Relaxed structures from a DFT study of interstitial Cl at the Lomer edge dislocation in Si (Fd-3m)

They can include metastable forms and reference structures, such as a clean host or a free molecule. Learned potentials proposed many of the starting structures, and made any amorphous part.

The defect in the perfect supercell (ClSi576, charge +1), relaxed in r2SCAN:
577
Lattice="20.0042 -18.8602 0 20.0042 18.8602 0 0 0 15.3993" pbc="T T T"
Si 22.235 -15.711 -0.001
Si 15.563 -13.354 -0.001
Si 22.238 -13.355 -0.001
Si 17.788 -12.572 -0.001
Si 24.463 -12.569 0.001
Si 24.451 -10.211 0
Si 20.009 -9.429 -0.001
Si 28.884 -3.87 0.002
Si 13.343 -0.058 0.002
Si 8.832 2.982 -0.001
Si 35.566 3.152 -0.002
Si 8.798 5.309 0.024
Si 11.126 5.482 0.027
Si 22.218 5.502 -0.001
Si 17.776 6.283 0
Si 17.764 8.641 0
Si 24.439 8.645 -0.001
Si 19.988 9.428 -0.001
Si 26.664 9.426 -0.002
Si 11.097 9.451 0.026
Si 13.424 9.624 0.024
Si 19.991 11.784 -0.001
Si 13.392 11.951 -0.001
Si 18.899 -15.712 1.923
Si 18.9 -13.357 1.923
Si 25.566 -13.367 1.925
Si 14.45 -12.572 1.924
Si 21.124 -12.571 1.924
Si 14.449 -10.218 1.923
Si 21.12 -10.215 1.924
Si 27.77 -10.223 1.909
Si 16.674 -9.436 1.923
Si 23.341 -9.425 1.926
Si 9.998 -7.081 1.924
Si 16.674 -7.081 1.923
Si 23.339 -7.067 1.923
Si 29.989 -6.97 1.945
Si 12.223 -6.302 1.923
Si 18.895 -6.29 1.923
Si 25.558 -6.272 1.925
Si 32.235 -6.232 1.937
Si 5.547 -3.942 1.924
Si 12.224 -3.948 1.924
Si 18.894 -3.933 1.923
Si 25.557 -3.913 1.923
Si 32.228 -3.881 1.929
Si 7.773 -3.166 1.925
Si 14.451 -3.173 1.925
Si 21.114 -3.142 1.923
Si 27.772 -3.105 1.929
Si 34.458 -3.114 1.926
Si 1.109 -0.785 1.925
Si 7.77 -0.813 1.926
Si 14.455 -0.822 1.929
Si 21.113 -0.785 1.922
Si 27.776 -0.754 1.925
Si 34.454 -0.761 1.925
Si 3.332 -0.006 1.925
Si 9.999 -0.047 1.93
Si 16.669 -0.014 1.924
Si 23.333 0.006 1.923
Si 30.003 0.02 1.924
Si 36.68 0.014 1.924
Si 9.992 2.304 1.937
Si 16.669 2.344 1.925
Si 3.331 2.353 1.926
Si 23.332 2.363 1.923
Si 30.003 2.374 1.923
Si 36.678 2.369 1.924
Si 12.238 3.043 1.946
Si 5.555 3.129 1.925
Si 18.888 3.14 1.923
Si 25.553 3.154 1.923
Si 32.228 3.154 1.924
Si 18.885 5.498 1.926
Si 25.553 5.509 1.923
Si 32.229 5.508 1.924
Si 7.794 6.265 1.937
Si 14.456 6.295 1.909
Si 21.107 6.287 1.924
Si 27.777 6.29 1.923
Si 21.103 8.644 1.923
Si 27.777 8.645 1.924
Si 14.428 8.668 1.937
Si 16.66 9.44 1.924
Si 23.326 9.43 1.923
Si 30.002 9.425 1.924
Si 16.667 11.804 1.925
Si 23.328 11.785 1.923
Si 18.892 12.58 1.926
Si 25.553 12.564 1.924
Si 18.891 14.939 1.925
Si 21.114 15.718 1.925
Si 29.945 -9.328 2.024
Si 12.281 5.4 2.025
Si 20.005 -16.501 3.849
Si 15.563 -13.355 3.848
Si 22.231 -13.361 3.849
Si 17.788 -12.575 3.848
Si 11.111 -10.217 3.849
Si 17.788 -10.221 3.847
Si 24.451 -10.217 3.849
Si 13.337 -9.437 3.849
Si 20.009 -9.431 3.849
Si 26.675 -9.432 3.85
Si 13.337 -7.082 3.848
Si 20.007 -7.074 3.847
Si 26.672 -7.066 3.844
Si 8.886 -6.299 3.849
Si 15.561 -6.302 3.849
Si 22.228 -6.284 3.848
Si 15.563 -3.948 3.85
Si 22.226 -3.926 3.847
Si 35.562 -3.913 3.85
Si 17.781 -3.151 3.848
Si 4.442 -3.15 3.849
Si 24.445 -3.134 3.849
Si 4.441 -0.793 3.85
Si 17.782 -0.794 3.849
Si 24.445 -0.776 3.848
Si 37.785 -0.778 3.849
Si 0 0.002 3.85
Si 6.665 -0.014 3.85
Si 20.001 -0.001 3.847
Si 26.664 0.021 3.85
Si 19.999 2.357 3.848
Si 26.665 2.375 3.849
Si 33.341 2.372 3.849
Si 15.555 3.139 3.844
Si 22.219 3.147 3.847
Si 28.89 3.155 3.848
Si 35.566 3.15 3.849
Si 15.552 5.505 3.85
Si 22.218 5.504 3.849
Si 28.89 5.509 3.849
Si 17.775 6.29 3.849
Si 24.439 6.294 3.847
Si 31.116 6.289 3.849
Si 24.439 8.648 3.848
Si 19.995 9.434 3.849
Si 26.664 9.428 3.848
Si 26.665 11.783 3.849
Si 22.222 12.574 3.849
Si 22.223 14.93 3.85
Si 17.782 15.726 3.85
Si 22.227 -15.719 3.85
Si 24.455 -12.577 3.851
Si 28.876 -6.228 3.872
Si 8.886 -3.945 3.85
Si 28.885 -3.879 3.857
Si 11.112 -3.169 3.851
Si 31.113 -3.112 3.856
Si 11.114 -0.816 3.856
Si 31.115 -0.759 3.851
Si 13.342 -0.049 3.857
Si 33.341 0.018 3.85
Si 6.663 2.343 3.851
Si 13.351 2.3 3.872
Si 8.887 3.121 3.854
Si 8.885 5.48 3.866
Si 11.095 6.282 3.862
Si 17.771 8.649 3.851
Si 11.127 8.65 3.862
Si 13.338 9.453 3.866
Si 13.335 11.812 3.854
Si 19.999 11.791 3.85
Si 15.559 12.589 3.851
Si 18.895 -15.716 5.774
Si 18.898 -13.36 5.774
Si 25.561 -13.365 5.778
Si 14.45 -12.574 5.774
Si 21.122 -12.574 5.775
Si 14.451 -10.22 5.773
Si 21.121 -10.217 5.774
Si 27.785 -10.218 5.777
Si 16.677 -9.442 5.772
Si 23.343 -9.429 5.776
Si 30.003 -9.423 5.782
Si 9.999 -7.08 5.774
Si 16.677 -7.089 5.769
Si 23.339 -7.071 5.772
Si 30.005 -7.058 5.769
Si 12.224 -6.301 5.774
Si 18.895 -6.292 5.772
Si 25.56 -6.282 5.772
Si 32.225 -6.268 5.777
Si 5.552 -3.934 5.774
Si 12.226 -3.947 5.775
Si 18.895 -3.935 5.771
Si 25.558 -3.921 5.771
Si 32.226 -3.91 5.774
Si 7.776 -3.154 5.774
Si 14.451 -3.169 5.776
Si 21.114 -3.142 5.771
Si 27.772 -3.113 5.78
Si 34.45 -3.13 5.774
Si 1.11 -0.785 5.774
Si 7.777 -0.797 5.774
Si 14.454 -0.815 5.78
Si 21.113 -0.785 5.771
Si 27.776 -0.759 5.775
Si 34.451 -0.773 5.774
Si 3.333 -0.003 5.774
Si 10.001 -0.017 5.774
Si 16.669 -0.006 5.771
Si 23.332 0.007 5.771
Si 30.001 0.02 5.775
Si 36.675 0.007 5.774
Si 10.002 2.341 5.778
Si 3.334 2.354 5.775
Si 16.666 2.355 5.772
Si 23.332 2.365 5.772
Si 30.002 2.374 5.774
Si 36.676 2.363 5.774
Si 5.556 3.137 5.776
Si 12.221 3.131 5.769
Si 18.887 3.144 5.772
Si 25.55 3.161 5.769
Si 32.228 3.153 5.774
Si 12.224 5.496 5.783
Si 18.884 5.502 5.775
Si 25.55 5.514 5.772
Si 32.229 5.507 5.773
Si 7.778 6.283 5.786
Si 14.442 6.291 5.777
Si 21.106 6.29 5.774
Si 27.776 6.293 5.773
Si 14.445 8.65 5.786
Si 21.105 8.647 5.775
Si 27.776 8.647 5.773
Si 16.665 9.437 5.778
Si 23.328 9.432 5.774
Si 30.002 9.426 5.773
Si 16.666 11.795 5.775
Si 23.331 11.788 5.774
Si 18.889 12.579 5.774
Si 25.555 12.57 5.774
Si 18.89 14.936 5.774
Si 21.113 15.718 5.774
Si 20.006 -16.502 7.699
Si 22.229 -15.718 7.7
Si 15.563 -13.357 7.699
Si 22.232 -13.36 7.701
Si 17.789 -12.576 7.7
Si 24.454 -12.574 7.704
Si 11.111 -10.217 7.697
Si 17.789 -10.221 7.699
Si 24.454 -10.216 7.701
Si 13.337 -9.439 7.697
Si 20.011 -9.432 7.7
Si 26.675 -9.427 7.703
Si 13.338 -7.086 7.696
Si 20.006 -7.076 7.696
Si 26.672 -7.067 7.697
Si 8.887 -6.295 7.698
Si 15.565 -6.312 7.692
Si 22.226 -6.285 7.696
Si 28.891 -6.272 7.691
Si 15.57 -3.962 7.688
Si 8.888 -3.939 7.698
Si 22.224 -3.927 7.695
Si 28.891 -3.91 7.693
Si 35.561 -3.919 7.698
Si 11.112 -3.16 7.697
Si 17.783 -3.151 7.695
Si 4.442 -3.147 7.698
Si 24.443 -3.135 7.694
Si 31.113 -3.124 7.696
Si 4.443 -0.79 7.698
Si 11.114 -0.803 7.697
Si 17.784 -0.792 7.694
Si 24.444 -0.776 7.694
Si 31.115 -0.767 7.696
Si 37.785 -0.78 7.698
Si 0 0.002 7.698
Si 6.666 -0.008 7.698
Si 13.336 -0.018 7.694
Si 20.003 0 7.695
Si 26.657 0.035 7.688
Si 33.339 0.012 7.697
Si 6.667 2.349 7.7
Si 13.336 2.345 7.691
Si 20.001 2.358 7.696
Si 26.661 2.385 7.692
Si 33.34 2.368 7.698
Si 8.89 3.134 7.701
Si 15.554 3.14 7.697
Si 22.22 3.148 7.696
Si 35.565 3.148 7.698
Si 28.888 3.158 7.696
Si 8.892 5.493 7.708
Si 15.552 5.499 7.703
Si 22.216 5.505 7.7
Si 28.89 5.511 7.697
Si 11.11 6.285 7.71
Si 17.773 6.289 7.701
Si 24.438 6.293 7.699
Si 31.115 6.29 7.697
Si 11.113 8.648 7.709
Si 17.773 8.647 7.704
Si 24.438 8.648 7.7
Si 13.331 9.44 7.708
Si 19.995 9.433 7.701
Si 26.663 9.429 7.699
Si 13.333 11.799 7.7
Si 19.998 11.79 7.699
Si 26.666 11.785 7.698
Si 15.555 12.584 7.7
Si 22.221 12.574 7.699
Si 22.223 14.931 7.698
Si 17.78 15.723 7.698
Si 18.896 -15.714 9.623
Si 18.901 -13.358 9.626
Si 25.567 -13.363 9.629
Si 14.45 -12.572 9.623
Si 21.126 -12.573 9.628
Si 14.45 -10.218 9.622
Si 21.125 -10.216 9.626
Si 27.788 -10.215 9.63
Si 16.675 -9.438 9.623
Si 23.348 -9.427 9.627
Si 30.005 -9.42 9.636
Si 9.999 -7.083 9.621
Si 16.675 -7.084 9.622
Si 23.337 -7.068 9.62
Si 30.004 -7.052 9.616
Si 12.224 -6.305 9.619
Si 18.895 -6.291 9.621
Si 25.555 -6.277 9.618
Si 32.225 -6.265 9.621
Si 12.226 -3.952 9.616
Si 5.551 -3.935 9.622
Si 18.894 -3.934 9.62
Si 25.556 -3.915 9.618
Si 32.227 -3.907 9.62
Si 7.775 -3.155 9.622
Si 14.456 -3.188 9.606
Si 21.114 -3.142 9.621
Si 27.762 -3.085 9.591
Si 34.451 -3.129 9.621
Si 1.11 -0.785 9.623
Si 7.776 -0.799 9.622
Si 14.465 -0.842 9.591
Si 21.113 -0.785 9.621
Si 34.452 -0.772 9.622
Si 27.771 -0.74 9.605
Si 3.333 -0.003 9.623
Si 10 -0.02 9.62
Si 16.671 -0.012 9.618
Si 23.333 0.006 9.62
Si 30.001 0.025 9.616
Si 36.675 0.008 9.622
Si 10.002 2.338 9.621
Si 16.671 2.349 9.618
Si 3.335 2.355 9.624
Si 23.332 2.363 9.621
Si 30.003 2.377 9.619
Si 36.677 2.364 9.623
Si 5.558 3.139 9.625
Si 12.223 3.124 9.616
Si 18.89 3.141 9.62
Si 25.552 3.156 9.622
Si 32.228 3.155 9.621
Si 12.222 5.493 9.636
Si 18.879 5.5 9.627
Si 25.552 5.51 9.623
Si 32.229 5.509 9.622
Si 7.784 6.285 9.633
Si 14.439 6.288 9.63
Si 21.102 6.288 9.626
Si 27.776 6.291 9.622
Si 14.439 8.648 9.633
Si 21.101 8.645 9.628
Si 27.777 8.645 9.622
Si 16.66 9.436 9.629
Si 23.325 9.431 9.626
Si 30.002 9.424 9.622
Si 16.664 11.794 9.625
Si 23.33 11.787 9.623
Si 18.887 12.578 9.624
Si 25.554 12.568 9.623
Si 18.89 14.935 9.623
Si 21.113 15.718 9.623
Si 20.007 -16.499 11.548
Si 22.23 -15.715 11.548
Si 15.563 -13.353 11.547
Si 17.788 -12.573 11.549
Si 11.111 -10.217 11.547
Si 17.788 -10.218 11.548
Si 13.336 -9.436 11.547
Si 20.009 -9.43 11.548
Si 13.337 -7.082 11.546
Si 20.007 -7.073 11.547
Si 26.669 -7.053 11.544
Si 8.885 -6.303 11.545
Si 15.562 -6.302 11.546
Si 22.227 -6.283 11.546
Si 28.851 -6.164 11.47
Si 8.884 -3.95 11.544
Si 15.563 -3.948 11.543
Si 22.226 -3.925 11.546
Si 35.563 -3.912 11.546
Si 28.873 -3.832 11.51
Si 4.44 -3.151 11.547
Si 11.11 -3.177 11.541
Si 17.782 -3.152 11.545
Si 24.445 -3.132 11.543
Si 31.114 -3.101 11.535
Si 4.441 -0.794 11.547
Si 11.113 -0.826 11.535
Si 17.782 -0.795 11.544
Si 24.445 -0.775 11.545
Si 31.117 -0.751 11.541
Si 37.787 -0.776 11.547
Si 13.354 -0.095 11.51
Si 0.002 0.004 11.547
Si 6.664 -0.015 11.547
Si 20.001 -0.002 11.546
Si 26.664 0.02 11.543
Si 33.342 0.023 11.543
Si 13.376 2.236 11.47
Si 6.666 2.343 11.548
Si 19.999 2.356 11.546
Si 26.665 2.374 11.546
Si 33.342 2.376 11.545
Si 8.89 3.12 11.547
Si 15.557 3.126 11.544
Si 22.22 3.146 11.547
Si 28.89 3.155 11.546
Si 35.567 3.153 11.547
Si 22.217 5.502 11.548
Si 28.89 5.509 11.547
Si 24.439 6.291 11.548
Si 31.115 6.289 11.547
Si 24.439 8.645 11.549
Si 26.663 9.426 11.547
Si 13.333 11.814 11.547
Si 19.997 11.788 11.548
Si 26.664 11.78 11.547
Si 15.557 12.59 11.548
Si 22.22 12.572 11.548
Si 22.221 14.929 11.547
Si 17.782 15.727 11.546
Si 22.24 -13.357 11.554
Si 24.467 -12.571 11.557
Si 24.463 -10.211 11.555
Si 26.689 -9.42 11.559
Si 8.899 5.481 11.553
Si 15.538 5.493 11.559
Si 11.116 6.262 11.579
Si 17.764 6.283 11.555
Si 17.76 8.643 11.557
Si 11.107 8.671 11.579
Si 19.987 9.43 11.554
Si 13.324 9.453 11.552
Si 29.939 -9.123 13.377
Si 29.964 -6.825 13.397
Si 12.263 2.898 13.397
Si 12.287 5.197 13.377
Si 18.9 -15.709 13.473
Si 18.901 -13.354 13.474
Si 25.592 -13.351 13.484
Si 14.45 -12.572 13.473
Si 21.125 -12.57 13.475
Si 14.45 -10.217 13.472
Si 21.121 -10.213 13.473
Si 27.816 -10.181 13.499
Si 16.674 -9.436 13.472
Si 23.343 -9.424 13.473
Si 9.998 -7.081 13.472
Si 16.674 -7.081 13.471
Si 23.339 -7.066 13.472
Si 12.223 -6.302 13.472
Si 18.894 -6.29 13.472
Si 25.558 -6.269 13.469
Si 32.24 -6.206 13.457
Si 5.544 -3.947 13.471
Si 12.224 -3.948 13.47
Si 18.894 -3.933 13.471
Si 25.557 -3.912 13.469
Si 32.237 -3.861 13.463
Si 7.769 -3.176 13.47
Si 14.451 -3.172 13.47
Si 21.114 -3.142 13.471
Si 27.773 -3.108 13.465
Si 34.465 -3.101 13.468
Si 1.11 -0.784 13.471
Si 7.763 -0.826 13.468
Si 14.454 -0.82 13.465
Si 21.113 -0.785 13.471
Si 27.776 -0.755 13.47
Si 34.458 -0.751 13.469
Si 9.99 -0.066 13.463
Si 3.334 -0.003 13.471
Si 16.67 -0.016 13.47
Si 23.333 0.006 13.471
Si 30.003 0.021 13.47
Si 36.683 0.02 13.471
Si 9.987 2.278 13.457
Si 16.669 2.342 13.469
Si 3.336 2.359 13.472
Si 23.332 2.363 13.472
Si 30.003 2.375 13.472
Si 36.68 2.373 13.472
Si 5.562 3.14 13.472
Si 18.887 3.139 13.472
Si 25.553 3.154 13.472
Si 32.228 3.154 13.472
Si 18.884 5.496 13.473
Si 25.553 5.508 13.472
Si 32.229 5.508 13.472
Si 7.829 6.289 13.489
Si 14.411 6.254 13.499
Si 21.106 6.286 13.473
Si 27.777 6.29 13.472
Si 14.394 8.644 13.489
Si 21.102 8.642 13.475
Si 27.777 8.645 13.473
Si 16.635 9.424 13.484
Si 23.326 9.427 13.473
Si 30.002 9.425 13.472
Si 16.661 11.793 13.472
Si 23.327 11.782 13.473
Si 18.887 12.574 13.472
Si 25.551 12.56 13.472
Si 18.889 14.936 13.471
Si 21.113 15.717 13.471
Cl 11.111 7.466 14.617
Si 20.016 -18.845 15.398
Si 20.013 -16.491 15.398
Si 11.111 -10.217 15.398
Si 17.787 -10.217 15.398
Si 13.336 -9.436 15.397
Si 26.666 -9.406 15.397
Si 13.336 -7.082 15.397
Si 20.007 -7.073 15.397
Si 26.669 -7.047 15.397
Si 8.885 -6.301 15.398
Si 15.561 -6.301 15.397
Si 22.227 -6.282 15.397
Si 28.875 -6.217 15.396
Si 8.885 -3.947 15.398
Si 15.563 -3.948 15.397
Si 22.226 -3.925 15.396
Si 35.589 -3.859 15.396
Si 4.428 -3.171 15.397
Si 11.111 -3.171 15.397
Si 17.782 -3.152 15.397
Si 24.446 -3.133 15.396
Si 31.116 -3.109 15.397
Si 4.418 -0.821 15.398
Si 11.111 -0.818 15.397
Si 17.781 -0.795 15.396
Si 24.445 -0.776 15.396
Si 31.116 -0.756 15.397
Si 37.799 -0.756 15.397
Si 6.639 -0.067 15.396
Si 20.001 -0.002 15.396
Si 26.664 0.02 15.396
Si 33.342 0.019 15.397
Si 6.61 2.272 15.396
Si 13.352 2.289 15.397
Si 19.999 2.355 15.397
Si 26.665 2.374 15.397
Si 33.341 2.373 15.398
Si 15.558 3.119 15.397
Si 22.22 3.145 15.397
Si 28.89 3.154 15.397
Si 15.561 5.479 15.397
Si 28.89 5.509 15.397
Si 24.44 6.29 15.397
Si 31.116 6.289 15.398
Si 26.664 11.781 15.398
Si 22.214 12.564 15.397
Si 15.613 12.661 15.396
Si 22.211 14.918 15.397
Si 17.805 15.755 15.398
